Relaxed surfaces of CaMnO3 (R-3)

Miller indices refer to the conventional cell with roughly a = 5.1 Å, c = 14.9 Å. A slab's termination, or an adsorbate's site, needn't be the most stable one. Unless it was free, the lattice is the bulk crystal's, which may come from another functional.

A (0001) slab (6 Ca, 6 Mn and 18 O atoms), relaxed in r2SCAN+U:
30
Lattice="5.1593 0 0 -2.5797 4.4681 0 0 0 29.0476" pbc="T T F"
Ca 0 0 7.912
O 3.053 0.018 8.39
O 1.068 1.815 8.39
O 3.617 2.635 8.39
Mn 0 2.979 9.421
Mn 2.58 1.489 9.496
O -0.937 1.706 10.528
O 1.571 2.804 10.528
O -0.634 4.426 10.528
Ca 0 0 11.585
Ca 0 2.979 12.46
O 3.624 0.223 13.457
O 0.961 1.218 13.457
O 3.154 3.027 13.457
Mn 2.58 1.489 14.447
Mn 0 0 14.601
O 1.619 0.271 15.591
O 4.115 1.267 15.591
O 2.005 2.93 15.591
Ca 0 2.979 16.589
Ca 2.58 1.489 17.462
O 0.634 1.531 18.52
O -1.571 3.153 18.52
O 0.936 4.252 18.52
Mn 0 0 19.552
Mn 0 2.979 19.627
O -0.473 1.472 20.658
O 1.542 3.322 20.658
O -1.068 4.142 20.658
Ca 2.58 1.489 21.136

A (01-12) slab (6 Ca, 6 Mn and 18 O atoms), relaxed in r2SCAN+U:
30
Lattice="5.1593 0 0 0 5.8217 0 0 0 25.3522" pbc="T T F"
O 4.621 3.073 7.642
Ca 2.635 4.083 7.82
O 3.609 0.449 7.908
Mn 5.099 1.502 8.347
O 1.093 5.774 8.621
O 1.574 2.339 8.928
Mn 2.569 0.79 9.466
Ca 0.042 4.138 9.713
O 4.194 1.772 9.883
O 3.118 4.872 10.128
O 1.974 0.842 11.299
O 0.967 3.966 11.752
Ca 0.024 1.761 11.857
Mn 2.577 4.976 11.976
O 3.637 3.496 12.602
O 4.102 0.04 12.749
Mn 0.003 4.381 13.376
Ca 2.555 1.775 13.495
O 1.613 5.391 13.6
O 0.606 2.693 14.053
O 4.621 4.486 15.224
O 3.545 1.763 15.469
Ca 2.538 5.219 15.639
Mn 0.011 2.746 15.886
O 1.006 1.196 16.424
O 1.487 3.583 16.731
Mn 2.64 2.034 17.005
O 4.129 3.087 17.444
Ca 5.104 5.274 17.532
O 3.118 0.463 17.709
